Relaxed structures: Pnma Ir3Si4(100) on P-3m1 SrMg2Bi2(10-11)

4 cells of Ir3Si4(100) on 2 of SrMg2Bi2(10-11), with [02-1] along [2-1-1-3]; the film is strained by +2.3% and −1.8% in the plane and −0.1% along its normal. The learned potential PET-MAD placed the film on the substrate, for up to three pairs of terminations. DFT then relaxed up to 6 Å on each side of the interface, with the rest of the substrate held and the rest of the film rigid, and the same atoms of each slab alone.

The interface (24 Bi, 48 Ir, 24 Mg, 64 Si and 12 Sr atoms), relaxed in r2SCAN+rVV10:
172
Lattice="2.3979 8.9598 0 -9.5916 0 0 0 0 53.76" pbc="T T F"
Mg -7.2 4.413 7.142
Mg -2.404 4.413 7.142
Bi -4.802 5.909 7.431
Bi -0.006 5.909 7.431
Sr -7.197 8.332 7.865
Sr -2.402 8.332 7.865
Bi -7.198 1.738 8.027
Bi -2.402 1.738 8.027
Mg -4.8 3.174 8.91
Mg -0.004 3.174 8.91
Mg -4.795 6.266 10.365
Mg 0.001 6.266 10.365
Bi -7.195 7.78 11.203
Bi -2.399 7.78 11.203
Sr -7.194 1.259 11.504
Sr -2.398 1.259 11.504
Bi -4.796 3.685 11.797
Bi 0 3.685 11.797
Mg -7.194 5.178 12.578
Mg -2.398 5.178 12.578
Mg -7.194 8.225 14.109
Mg -2.398 8.225 14.109
Bi -7.194 0.758 14.89
Bi -2.398 0.758 14.89
Sr -4.796 3.184 15.184
Sr 0 3.184 15.184
Bi -7.194 5.61 15.477
Bi -2.398 5.61 15.477
Mg -4.796 7.103 16.258
Mg 0 7.103 16.258
Mg -7.194 1.19 17.789
Mg -2.398 1.19 17.789
Bi -4.796 2.683 18.57
Bi 0 2.683 18.57
Sr -7.194 5.109 18.864
Sr -2.398 5.109 18.864
Bi -4.796 7.535 19.157
Bi 0 7.535 19.157
Mg -4.796 0.069 19.938
Mg 0 0.069 19.938
Mg -4.796 3.115 21.469
Mg 0 3.115 21.469
Bi -7.194 4.608 22.251
Bi -2.398 4.608 22.251
Sr -4.785 7.055 22.371
Sr -0.033 7.013 22.587
Bi -0.055 0.515 22.815
Bi -4.776 0.475 22.872
Mg -7.173 1.905 23.508
Mg -2.473 2.036 23.652
Mg -2.487 4.964 25.241
Mg -6.965 5.084 25.226
Bi -4.682 6.82 25.525
Sr -9.549 0.028 26.073
Bi 0.099 6.349 26.085
Bi -6.936 2.413 26.518
Bi -2.5 2.355 26.608
Sr -2.25 8.713 26.94
Mg -0.13 3.752 27.483
Mg -5.12 6.279 28.144
Si -8.498 1.622 28.823
Si -5.474 3.642 28.876
Si -2.418 5.935 28.909
Si 0.622 8.276 28.879
Ir -3.135 3.736 29.073
Ir -0.118 6.081 29.081
Ir -6.201 1.469 29.247
Ir -6.651 8.348 29.18
Ir -3.033 0.858 30.196
Ir -0.094 3.159 30.227
Ir -6.614 5.354 30.226
Ir -3.658 7.536 30.186
Si -0.674 0.853 30.603
Si -7.292 3.062 30.617
Si -4.23 5.198 30.642
Si -1.266 7.534 30.573
Si -2.638 3.228 31.323
Si 0.354 5.508 31.301
Si -5.658 0.991 31.415
Si -6.219 7.701 31.396
Si -2.483 0.073 32.327
Si -3.067 6.781 32.336
Si 0.516 2.326 32.351
Si -6.069 4.543 32.358
Ir -0.22 0.207 32.917
Ir -0.808 6.922 32.922
Ir -3.926 1.793 32.964
Ir -6.824 2.442 32.957
Ir -0.941 4.035 32.959
Ir -3.806 4.666 32.951
Ir -7.53 6.27 32.952
Ir -4.526 8.5 32.973
Si -1.657 1.937 33.967
Si -8.263 4.177 33.971
Si -5.251 6.4 33.969
Si -2.245 8.646 33.961
Si -7.955 0.819 34.747
Si -4.958 3.059 34.747
Si -1.96 5.299 34.747
Si 1.037 7.539 34.747
Ir -0.638 0.658 35.754
Ir -3.505 1.326 35.793
Ir -7.232 2.898 35.754
Ir -0.507 3.566 35.793
Ir -4.235 5.138 35.754
Ir -7.102 5.806 35.793
Ir -1.237 7.378 35.754
Ir -4.104 8.046 35.793
Si -5.764 1.185 36.368
Si -2.766 3.425 36.368
Si 0.231 5.665 36.368
Si -6.363 7.905 36.368
Si -8.958 2.142 37.361
Si -5.961 4.382 37.361
Si -2.963 6.622 37.361
Si 0.034 8.861 37.361
Si -4 1.923 38.138
Si -1.002 4.162 38.138
Si -7.597 6.402 38.138
Si -4.599 8.642 38.138
Ir -6.48 2.059 38.479
Ir -3.482 4.299 38.479
Ir -0.485 6.539 38.479
Ir -7.079 8.779 38.479
Ir -2.812 0.429 39.667
Ir 0.185 2.669 39.667
Ir -6.409 4.909 39.667
Ir -3.412 7.149 39.667
Si -5.288 0.565 40.01
Si -2.29 2.805 40.01
Si 0.707 5.045 40.01
Si -5.887 7.285 40.01
Si -0.339 0.334 40.785
Si -6.933 2.574 40.785
Si -3.936 4.813 40.785
Si -0.939 7.053 40.785
Si -3.51 1.309 41.79
Si -0.513 3.549 41.79
Si -7.107 5.789 41.79
Si -4.109 8.029 41.79
Ir -8.644 1.803 42.348
Ir -5.647 4.043 42.348
Ir -2.65 6.283 42.348
Ir 0.348 8.523 42.348
Ir -5.763 1.169 42.362
Ir -2.766 3.409 42.362
Ir 0.231 5.649 42.362
Ir -6.363 7.889 42.362
Si -1.334 1.655 43.402
Si -7.928 3.895 43.402
Si -4.931 6.135 43.402
Si -1.934 8.375 43.402
Si -7.666 0.568 44.195
Si -4.668 2.808 44.195
Si -1.671 5.048 44.195
Si 1.326 7.288 44.195
Ir -2.524 0.096 45.121
Ir 0.474 2.336 45.121
Ir -6.121 4.576 45.121
Ir -3.123 6.816 45.121
Ir -5.406 0.725 45.205
Ir -2.408 2.965 45.205
Ir 0.589 5.205 45.205
Ir -6.005 7.445 45.205
Si -0.277 0.246 45.762
Si -6.871 2.486 45.762
Si -3.874 4.726 45.762
Si -0.877 6.966 45.762
Si -3.633 1.467 46.661
Si -0.636 3.707 46.661
Si -7.23 5.947 46.661
Si -4.233 8.186 46.661

The strained slab of Pnma Ir3Si4(100) alone (48 Ir and 64 Si atoms), relaxed in r2SCAN+rVV10:
112
Lattice="2.3979 8.9598 0 -9.5916 0 0 0 0 32" pbc="T T F"
Si -5.65 4.01 6.951
Si 0.344 8.49 6.951
Si -8.292 1.319 7.216
Si -2.297 5.798 7.216
Ir -5.97 1.736 7.434
Ir -3.369 3.714 7.434
Ir 0.025 6.216 7.434
Ir -6.966 8.194 7.434
Ir -3.166 0.958 8.499
Ir 0.007 3.035 8.492
Ir -6.763 5.438 8.499
Ir -3.59 7.515 8.491
Si -0.762 0.822 8.809
Si -7.253 3.094 8.811
Si -4.359 5.302 8.809
Si -1.258 7.574 8.811
Si -5.629 0.99 9.591
Si -2.639 3.258 9.589
Si 0.366 5.469 9.592
Si -6.236 7.737 9.589
Si -2.49 0.091 10.579
Si 0.529 2.307 10.591
Si -6.087 4.571 10.579
Si -3.068 6.787 10.591
Ir -0.229 0.21 11.171
Ir -3.939 1.8 11.238
Ir -6.81 2.452 11.167
Ir -0.944 4.045 11.201
Ir -3.826 4.69 11.171
Ir -7.535 6.28 11.238
Ir -0.815 6.932 11.167
Ir -4.541 8.525 11.201
Si -1.665 1.942 12.213
Si -8.257 4.178 12.213
Si -5.262 6.422 12.213
Si -2.262 8.658 12.213
Si -7.967 0.831 12.994
Si -4.97 3.071 12.994
Si -1.972 5.311 12.994
Si 1.025 7.551 12.994
Ir -0.65 0.669 14.001
Ir -3.517 1.338 14.04
Ir -7.244 2.909 14.001
Ir -0.519 3.578 14.04
Ir -4.247 5.149 14.001
Ir -7.114 5.818 14.04
Ir -1.249 7.389 14.001
Ir -4.116 8.058 14.04
Si -5.776 1.197 14.615
Si -2.778 3.437 14.615
Si 0.219 5.677 14.615
Si -6.375 7.917 14.615
Si -8.97 2.153 15.607
Si -5.973 4.393 15.607
Si -2.975 6.633 15.607
Si 0.022 8.873 15.607
Si -4.012 1.934 16.385
Si -1.014 4.174 16.385
Si -7.609 6.414 16.385
Si -4.611 8.654 16.385
Ir -6.492 2.071 16.726
Ir -3.494 4.311 16.726
Ir -0.497 6.551 16.726
Ir -7.091 8.791 16.726
Ir -2.824 0.441 17.914
Ir 0.173 2.681 17.914
Ir -6.421 4.92 17.914
Ir -3.424 7.16 17.914
Si -5.3 0.577 18.257
Si -2.302 2.817 18.257
Si 0.695 5.057 18.257
Si -5.899 7.297 18.257
Si -0.351 0.345 19.032
Si -6.945 2.585 19.032
Si -3.948 4.825 19.032
Si -0.951 7.065 19.032
Si -3.522 1.321 20.037
Si -0.525 3.561 20.037
Si -7.119 5.801 20.037
Si -4.121 8.041 20.037
Ir -5.775 1.181 20.609
Ir -8.656 1.815 20.595
Ir -2.778 3.421 20.609
Ir -5.659 4.054 20.595
Ir 0.219 5.661 20.609
Ir -2.662 6.294 20.595
Ir -6.375 7.901 20.609
Ir 0.336 8.534 20.595
Si -1.346 1.667 21.649
Si -7.94 3.907 21.649
Si -4.943 6.147 21.649
Si -1.946 8.387 21.649
Si -7.678 0.58 22.442
Si -4.68 2.82 22.442
Si -1.683 5.06 22.442
Si 1.314 7.3 22.442
Ir -2.536 0.108 23.368
Ir 0.462 2.348 23.368
Ir -6.133 4.588 23.368
Ir -3.135 6.828 23.368
Ir -5.418 0.737 23.451
Ir -2.42 2.977 23.451
Ir 0.577 5.217 23.451
Ir -6.017 7.457 23.451
Si -0.289 0.258 24.009
Si -6.883 2.498 24.009
Si -3.886 4.738 24.009
Si -0.889 6.978 24.009
Si -3.645 1.478 24.908
Si -0.648 3.718 24.908
Si -7.242 5.958 24.908
Si -4.245 8.198 24.908

The interface (24 Bi, 48 Ir, 24 Mg, 64 Si and 12 Sr atoms), relaxed in r2SCAN+rVV10:
172
Lattice="2.3979 8.9598 0 -9.5916 0 0 0 0 53.76" pbc="T T F"
Mg -7.2 4.413 7.183
Mg -2.404 4.413 7.183
Bi -4.802 5.909 7.472
Bi -0.006 5.909 7.472
Sr -7.197 8.332 7.905
Sr -2.402 8.332 7.905
Bi -7.198 1.738 8.067
Bi -2.402 1.738 8.067
Mg -4.8 3.174 8.951
Mg -0.004 3.174 8.951
Mg -4.795 6.266 10.405
Mg 0.001 6.266 10.405
Bi -7.195 7.78 11.243
Bi -2.399 7.78 11.243
Sr -7.194 1.259 11.544
Sr -2.398 1.259 11.544
Bi -4.796 3.685 11.837
Bi 0 3.685 11.837
Mg -7.194 5.178 12.619
Mg -2.398 5.178 12.619
Mg -7.194 8.225 14.149
Mg -2.398 8.225 14.149
Bi -7.194 0.758 14.931
Bi -2.398 0.758 14.931
Sr -4.796 3.184 15.224
Sr 0 3.184 15.224
Bi -7.194 5.61 15.517
Bi -2.398 5.61 15.517
Mg -4.796 7.103 16.299
Mg 0 7.103 16.299
Mg -7.194 1.19 17.83
Mg -2.398 1.19 17.83
Bi -4.796 2.683 18.611
Bi 0 2.683 18.611
Sr -7.194 5.109 18.904
Sr -2.398 5.109 18.904
Bi -4.796 7.535 19.198
Bi 0 7.535 19.198
Mg -4.796 0.069 19.979
Mg 0 0.069 19.979
Mg -4.796 3.115 21.51
Mg 0 3.115 21.51
Bi -7.194 4.608 22.291
Bi -2.398 4.608 22.291
Sr -4.783 7.052 22.474
Sr -0.022 7.043 22.596
Bi -4.786 0.481 22.931
Bi -0.013 0.539 22.909
Mg -7.136 1.974 23.615
Mg -2.453 1.991 23.608
Mg -7.084 5.142 25.047
Mg -2.507 4.914 25.463
Bi -4.761 6.698 25.662
Bi -0.016 6.415 25.937
Sr -7.209 8.893 26.196
Bi -6.92 2.626 26.502
Sr -2.497 8.653 26.952
Bi -2.368 2.18 27.162
Mg 0.195 3.779 27.541
Mg -5.925 5.473 27.872
Si 0.215 6.792 28.726
Si -5.773 2.192 28.948
Si -2.646 4.543 28.91
Si -6.167 8.801 29.006
Ir -0.55 1.795 29.724
Ir -3.49 2.447 29.747
Ir -7.199 3.978 29.836
Ir -4.127 6.299 29.823
Ir -7.166 6.82 29.827
Ir -1.161 8.572 29.842
Ir -0.407 4.732 29.892
Ir -6.399 0.136 29.956
Si 1.078 8.665 30.235
Si -7.932 1.881 30.318
Si -4.938 4.207 30.287
Si -1.88 6.486 30.297
Si -1.723 3.221 31.313
Si -4.705 1.002 31.429
Si -5.411 7.649 31.379
Si 1.236 5.465 31.453
Si -0.127 1.199 32.106
Si -3.689 5.677 32.145
Si -6.697 3.402 32.159
Si -0.688 7.923 32.161
Ir -7.284 1.08 32.519
Ir -4.258 3.324 32.471
Ir -1.266 5.582 32.521
Ir 1.752 7.813 32.497
Ir -1.311 2.691 33.641
Ir -4.306 0.478 33.699
Ir -7.893 4.939 33.686
Ir -4.906 7.166 33.673
Si -1.835 0.33 34.026
Si -8.447 2.564 34.027
Si -5.43 4.804 34.023
Si -2.441 7.058 34.031
Si -6.808 0.541 34.8
Si -3.811 2.781 34.8
Si -0.814 5.021 34.8
Si -7.408 7.261 34.8
Si -0.623 1.819 35.796
Si -7.218 4.059 35.796
Si -4.22 6.299 35.796
Si -1.223 8.539 35.796
Ir -5.085 1.293 36.408
Ir -7.957 1.959 36.37
Ir -2.087 3.533 36.408
Ir -4.96 4.199 36.37
Ir 0.91 5.773 36.408
Ir -1.962 6.439 36.37
Ir -5.684 8.013 36.408
Ir 1.035 8.678 36.37
Si -2.811 1.455 37.416
Si 0.187 3.695 37.416
Si -6.408 5.935 37.416
Si -3.41 8.175 37.416
Si -9.104 0.335 38.185
Si -6.106 2.575 38.185
Si -3.109 4.815 38.185
Si -0.112 7.055 38.185
Ir -1.787 0.173 39.192
Ir -4.653 0.842 39.231
Ir -8.381 2.413 39.192
Ir -1.656 3.082 39.231
Ir -5.383 4.653 39.192
Ir 1.341 5.322 39.231
Ir -2.386 6.893 39.192
Ir -5.253 7.562 39.231
Si -6.912 0.701 39.806
Si -3.915 2.941 39.806
Si -0.917 5.181 39.806
Si -7.512 7.421 39.806
Si -0.515 1.657 40.799
Si -7.109 3.897 40.799
Si -4.112 6.137 40.799
Si -1.115 8.377 40.799
Si -5.148 1.438 41.576
Si -2.151 3.678 41.576
Si 0.846 5.918 41.576
Si -5.748 8.158 41.576
Ir -7.623 1.578 41.914
Ir -4.626 3.818 41.914
Ir -1.629 6.058 41.914
Ir 1.369 8.298 41.914
Ir -0.992 2.212 43.095
Ir -7.587 4.452 43.095
Ir -4.589 6.692 43.095
Ir -1.592 8.932 43.095
Si -6.421 0.078 43.476
Si -3.423 2.318 43.476
Si -0.426 4.558 43.476
Si -7.02 6.798 43.476
Si -8.08 2.096 44.191
Si -5.083 4.335 44.191
Si -2.085 6.575 44.191
Si 0.912 8.815 44.191
Si -4.636 0.855 45.331
Si -1.638 3.095 45.331
Si 1.359 5.335 45.331
Si -5.235 7.575 45.331
Ir -0.187 1.28 45.702
Ir -6.781 3.52 45.702
Ir -3.784 5.76 45.702
Ir -0.786 8 45.702
Ir -6.873 0.709 45.768
Ir -3.876 2.949 45.768
Ir -0.878 5.188 45.768
Ir -7.472 7.428 45.768
Si -2.406 1.068 46.617
Si 0.592 3.308 46.617
Si -6.003 5.548 46.617
Si -3.005 7.788 46.617

The strained slab of Pnma Ir3Si4(100) alone (48 Ir and 64 Si atoms), relaxed in r2SCAN+rVV10:
112
Lattice="2.3979 8.9598 0 -9.5916 0 0 0 0 30.72" pbc="T T F"
Si -5.671 2.14 6.496
Si -2.674 4.38 6.496
Si 0.324 6.62 6.496
Si -6.271 8.86 6.496
Ir -0.535 1.777 7.405
Ir -7.13 4.017 7.405
Ir -4.132 6.257 7.405
Ir -1.135 8.497 7.405
Ir -6.453 0.116 7.469
Ir -3.455 2.356 7.47
Ir -0.458 4.595 7.47
Ir -7.052 6.836 7.47
Si -7.888 1.917 7.8
Si -4.89 4.157 7.799
Si -1.893 6.397 7.799
Si 1.104 8.637 7.8
Si -4.755 0.938 8.964
Si -1.757 3.178 8.964
Si 1.24 5.418 8.964
Si -5.354 7.658 8.964
Si -0.092 1.155 9.693
Si -6.686 3.395 9.693
Si -3.689 5.635 9.693
Si -0.691 7.875 9.693
Ir -7.255 1.056 10.061
Ir -4.258 3.296 10.061
Ir -1.261 5.536 10.061
Ir 1.737 7.776 10.061
Ir -4.295 0.422 11.229
Ir -1.298 2.662 11.229
Ir -7.892 4.902 11.229
Ir -4.895 7.142 11.229
Si -1.832 0.293 11.583
Si -8.426 2.533 11.583
Si -5.428 4.773 11.583
Si -2.431 7.013 11.583
Si -6.799 0.504 12.357
Si -3.802 2.744 12.357
Si -0.804 4.984 12.357
Si -7.399 7.224 12.357
Si -0.614 1.782 13.354
Si -7.208 4.022 13.354
Si -4.211 6.262 13.354
Si -1.213 8.502 13.354
Ir -7.948 1.922 13.928
Ir -4.95 4.162 13.928
Ir -1.953 6.402 13.928
Ir 1.044 8.642 13.928
Ir -5.075 1.256 13.966
Ir -2.078 3.496 13.966
Ir 0.919 5.736 13.966
Ir -5.675 7.976 13.966
Si -2.802 1.418 14.973
Si 0.196 3.658 14.973
Si -6.399 5.898 14.973
Si -3.401 8.138 14.973
Si -9.095 0.298 15.743
Si -6.097 2.538 15.743
Si -3.1 4.778 15.743
Si -0.102 7.018 15.743
Ir -1.777 0.136 16.75
Ir -4.644 0.805 16.789
Ir -8.372 2.376 16.75
Ir -1.647 3.045 16.789
Ir -5.374 4.616 16.75
Ir 1.351 5.285 16.789
Ir -2.377 6.856 16.75
Ir -5.244 7.525 16.789
Si -6.903 0.664 17.364
Si -3.906 2.904 17.364
Si -0.908 5.144 17.364
Si -7.503 7.384 17.364
Si -0.506 1.62 18.356
Si -7.1 3.86 18.356
Si -4.103 6.1 18.356
Si -1.105 8.34 18.356
Si -5.139 1.401 19.134
Si -2.142 3.641 19.134
Si 0.856 5.881 19.134
Si -5.739 8.121 19.134
Ir -7.614 1.541 19.472
Ir -4.617 3.781 19.472
Ir -1.619 6.021 19.472
Ir 1.378 8.261 19.472
Ir -0.983 2.175 20.653
Ir -7.577 4.415 20.653
Ir -4.58 6.655 20.653
Ir -1.583 8.895 20.653
Si -6.412 0.041 21.034
Si -3.414 2.281 21.034
Si -0.417 4.521 21.034
Si -7.011 6.761 21.034
Si -8.071 2.059 21.748
Si -5.074 4.299 21.748
Si -2.076 6.538 21.748
Si 0.921 8.778 21.748
Si -4.627 0.818 22.889
Si -1.629 3.058 22.889
Si 1.368 5.298 22.889
Si -5.226 7.538 22.889
Ir -6.864 0.672 23.326
Ir -0.177 1.243 23.259
Ir -3.866 2.912 23.326
Ir -6.772 3.483 23.259
Ir -0.869 5.151 23.326
Ir -3.774 5.723 23.259
Ir -7.463 7.391 23.326
Ir -0.777 7.963 23.259
Si -2.396 1.031 24.175
Si 0.601 3.271 24.175
Si -5.993 5.511 24.175
Si -2.996 7.751 24.175

The interface (24 Bi, 48 Ir, 24 Mg, 64 Si and 12 Sr atoms), relaxed in r2SCAN+rVV10:
172
Lattice="2.3979 8.9598 0 -9.5916 0 0 0 0 53.76" pbc="T T F"
Mg -7.2 4.413 7.195
Mg -2.404 4.413 7.195
Bi -4.802 5.909 7.485
Bi -0.006 5.909 7.485
Sr -7.197 8.332 7.918
Sr -2.402 8.332 7.918
Bi -7.198 1.738 8.08
Bi -2.402 1.738 8.08
Mg -4.8 3.174 8.964
Mg -0.004 3.174 8.964
Mg -4.795 6.266 10.418
Mg 0.001 6.266 10.418
Bi -7.195 7.78 11.256
Bi -2.399 7.78 11.256
Sr -7.194 1.259 11.557
Sr -2.398 1.259 11.557
Bi -4.796 3.685 11.85
Bi 0 3.685 11.85
Mg -7.194 5.178 12.632
Mg -2.398 5.178 12.632
Mg -7.194 8.225 14.162
Mg -2.398 8.225 14.162
Bi -7.194 0.758 14.944
Bi -2.398 0.758 14.944
Sr -4.796 3.184 15.237
Sr 0 3.184 15.237
Bi -7.194 5.61 15.53
Bi -2.398 5.61 15.53
Mg -4.796 7.103 16.312
Mg 0 7.103 16.312
Mg -7.194 1.19 17.843
Mg -2.398 1.19 17.843
Bi -4.796 2.683 18.624
Bi 0 2.683 18.624
Sr -7.194 5.109 18.917
Sr -2.398 5.109 18.917
Bi -4.796 7.535 19.21
Bi 0 7.535 19.21
Mg -4.796 0.069 19.992
Mg 0 0.069 19.992
Mg -4.796 3.115 21.523
Mg 0 3.115 21.523
Bi -7.194 4.608 22.304
Bi -2.398 4.608 22.304
Sr -4.787 7.003 22.597
Sr -0.037 7.006 22.655
Bi -4.823 0.451 22.905
Bi -0.023 0.469 22.871
Mg -7.2 1.954 23.478
Mg -2.459 1.967 23.656
Mg -7.263 5.033 25.237
Mg -2.434 4.95 25.211
Bi -4.783 6.453 26.127
Bi -0.12 6.441 26.159
Sr 2.282 8.82 26.187
Bi -7.289 2.338 26.39
Bi -2.466 2.33 26.524
Sr -2.445 8.924 26.462
Mg -4.878 3.691 27.314
Mg -0.027 3.742 27.481
Si -4.149 5.82 28.808
Si -0.454 1.063 28.926
Si -7.142 3.177 29.01
Si -0.986 7.665 28.979
Si -3.786 2.267 29.644
Si -6.917 0.091 29.778
Si -0.941 4.562 29.846
Si -7.488 6.82 29.772
Ir -5.255 4.049 30.165
Ir -4.656 0.236 30.306
Ir -2.385 6.284 30.339
Ir -8.253 4.736 30.361
Ir 0.663 8.548 30.384
Ir -8.335 1.812 30.482
Ir -1.613 2.452 30.481
Ir -5.274 6.967 30.454
Si -6.037 1.985 31.345
Si -3.09 4.164 31.384
Si -0.107 6.464 31.41
Si -6.695 8.682 31.448
Si -2.833 0.864 32.148
Si -6.408 5.314 32.102
Si 0.161 3.105 32.219
Si -3.437 7.577 32.164
Ir -5.086 0.697 33.144
Ir -5.001 3.577 33.142
Ir -2.123 2.941 33.224
Ir 0.906 5.175 33.171
Ir -1.995 5.827 33.194
Ir -5.705 7.399 33.215
Ir 0.996 8.062 33.215
Ir -8 1.335 33.253
Si -0.663 1.206 33.793
Si -7.237 3.445 33.776
Si -4.248 5.673 33.771
Si -1.256 7.929 33.781
Si -3.825 2.173 34.779
Si -0.828 4.413 34.779
Si -7.422 6.653 34.779
Si -4.425 8.893 34.779
Si -8.459 1.954 35.556
Si -5.461 4.194 35.556
Si -2.464 6.434 35.556
Si 0.533 8.674 35.556
Ir -1.347 2.091 35.897
Ir -7.941 4.33 35.897
Ir -4.944 6.571 35.897
Ir -1.946 8.81 35.897
Ir -7.271 0.46 37.085
Ir -4.274 2.7 37.085
Ir -1.276 4.94 37.085
Ir 1.721 7.18 37.085
Si -0.155 0.596 37.428
Si -6.749 2.836 37.428
Si -3.752 5.076 37.428
Si -0.755 7.316 37.428
Si -4.798 0.365 38.203
Si -1.801 2.605 38.203
Si 1.197 4.845 38.203
Si -5.398 7.085 38.203
Si -7.984 1.331 39.2
Si -4.987 3.571 39.2
Si -1.989 5.811 39.2
Si 1.008 8.051 39.2
Ir -0.653 1.192 39.773
Ir -3.529 1.853 39.813
Ir -7.247 3.432 39.773
Ir -0.532 4.093 39.813
Ir -4.25 5.671 39.773
Ir -7.126 6.332 39.813
Ir -1.252 7.911 39.773
Ir -4.129 8.572 39.813
Si -5.799 1.69 40.818
Si -2.802 3.93 40.818
Si 0.196 6.17 40.818
Si -6.399 8.41 40.818
Si -2.501 0.573 41.589
Si 0.497 2.813 41.589
Si -6.098 5.053 41.589
Si -3.1 7.293 41.589
Ir -6.956 0.088 42.619
Ir -0.228 0.722 42.583
Ir -3.958 2.328 42.619
Ir -6.822 2.962 42.583
Ir -0.961 4.568 42.619
Ir -3.825 5.202 42.583
Ir -7.555 6.808 42.619
Ir -0.828 7.442 42.583
Si -4.693 0.216 43.2
Si -1.696 2.456 43.2
Si -8.29 4.696 43.2
Si -5.293 6.936 43.2
Si -8.138 1.53 44.188
Si -5.141 3.77 44.188
Si -2.143 6.01 44.188
Si 0.854 8.25 44.188
Si -3.472 1.696 44.971
Si -0.475 3.936 44.971
Si -7.069 6.176 44.971
Si -4.072 8.416 44.971
Ir -1.101 1.645 45.306
Ir -7.695 3.885 45.306
Ir -4.697 6.125 45.306
Ir -1.7 8.365 45.306
Ir -7.601 0.955 46.356
Ir -4.604 3.195 46.356
Ir -1.607 5.435 46.356
Ir 1.391 7.675 46.356
Si -5.286 0.982 46.682
Si -2.288 3.222 46.682
Si 0.709 5.462 46.682
Si -5.885 7.702 46.682

The strained slab of Pnma Ir3Si4(100) alone (48 Ir and 64 Si atoms), relaxed in r2SCAN+rVV10:
112
Lattice="2.3979 8.9598 0 -9.5916 0 0 0 0 32" pbc="T T F"
Si -0.561 1 7.146
Si -7.155 3.24 7.147
Si -4.158 5.48 7.146
Si -1.16 7.72 7.146
Si -6.949 0.021 7.962
Si -3.951 2.261 7.962
Si -0.954 4.501 7.962
Si -7.548 6.741 7.962
Ir -4.715 0.184 8.623
Ir -8.41 1.772 8.567
Ir -1.718 2.424 8.623
Ir -5.413 4.012 8.567
Ir -8.312 4.664 8.623
Ir -2.416 6.252 8.567
Ir -5.315 6.904 8.623
Ir 0.582 8.492 8.566
Si -6.145 1.913 9.585
Si -3.148 4.153 9.585
Si -0.151 6.393 9.585
Si -6.745 8.633 9.585
Si -2.884 0.838 10.353
Si 0.114 3.078 10.353
Si -6.481 5.318 10.353
Si -3.483 7.558 10.353
Ir -5.158 0.686 11.401
Ir -8.044 1.335 11.415
Ir -2.16 2.926 11.401
Ir -5.047 3.575 11.415
Ir 0.837 5.165 11.401
Ir -2.049 5.815 11.415
Ir -5.757 7.405 11.401
Ir 0.948 8.055 11.415
Si -0.704 1.198 11.984
Si -7.298 3.438 11.984
Si -4.3 5.678 11.984
Si -1.303 7.918 11.984
Si -3.88 2.161 12.986
Si -0.883 4.401 12.986
Si -7.477 6.641 12.986
Si -4.479 8.88 12.986
Si -8.513 1.942 13.763
Si -5.516 4.182 13.763
Si -2.518 6.421 13.763
Si 0.479 8.661 13.763
Ir -1.401 2.078 14.104
Ir -7.996 4.318 14.104
Ir -4.998 6.558 14.104
Ir -2.001 8.798 14.104
Ir -7.326 0.448 15.293
Ir -4.328 2.688 15.293
Ir -1.331 4.928 15.293
Ir 1.666 7.168 15.293
Si -0.21 0.584 15.635
Si -6.804 2.824 15.635
Si -3.807 5.064 15.635
Si -0.809 7.304 15.635
Si -4.853 0.353 16.41
Si -1.855 2.593 16.41
Si 1.142 4.832 16.41
Si -5.452 7.072 16.41
Si -8.039 1.318 17.407
Si -5.041 3.558 17.407
Si -2.044 5.798 17.407
Si 0.953 8.038 17.407
Ir -0.707 1.179 17.98
Ir -3.584 1.84 18.02
Ir -7.301 3.419 17.98
Ir -0.586 4.08 18.02
Ir -4.304 5.659 17.98
Ir -7.181 6.32 18.02
Ir -1.307 7.899 17.98
Ir -4.183 8.56 18.02
Si -5.854 1.678 19.026
Si -2.856 3.918 19.026
Si 0.141 6.158 19.026
Si -6.453 8.398 19.026
Si -2.555 0.56 19.796
Si 0.442 2.8 19.796
Si -6.152 5.04 19.796
Si -3.155 7.28 19.796
Ir -7.01 0.076 20.826
Ir -0.283 0.71 20.79
Ir -4.013 2.316 20.826
Ir -6.877 2.95 20.79
Ir -1.015 4.556 20.826
Ir -3.88 5.189 20.79
Ir -7.61 6.796 20.826
Ir -0.882 7.429 20.79
Si -4.748 0.204 21.407
Si -1.75 2.444 21.407
Si 1.247 4.684 21.407
Si -5.347 6.924 21.407
Si -8.193 1.518 22.395
Si -5.195 3.758 22.395
Si -2.198 5.998 22.395
Si 0.799 8.238 22.395
Si -3.527 1.684 23.178
Si -0.53 3.924 23.178
Si -7.124 6.163 23.178
Si -4.126 8.403 23.178
Ir -1.155 1.633 23.513
Ir -7.749 3.873 23.513
Ir -4.752 6.113 23.513
Ir -1.754 8.353 23.513
Ir -7.656 0.943 24.564
Ir -4.659 3.183 24.564
Ir -1.661 5.423 24.564
Ir 1.336 7.663 24.564
Si -5.34 0.969 24.889
Si -2.343 3.209 24.889
Si 0.655 5.449 24.889
Si -5.94 7.689 24.889
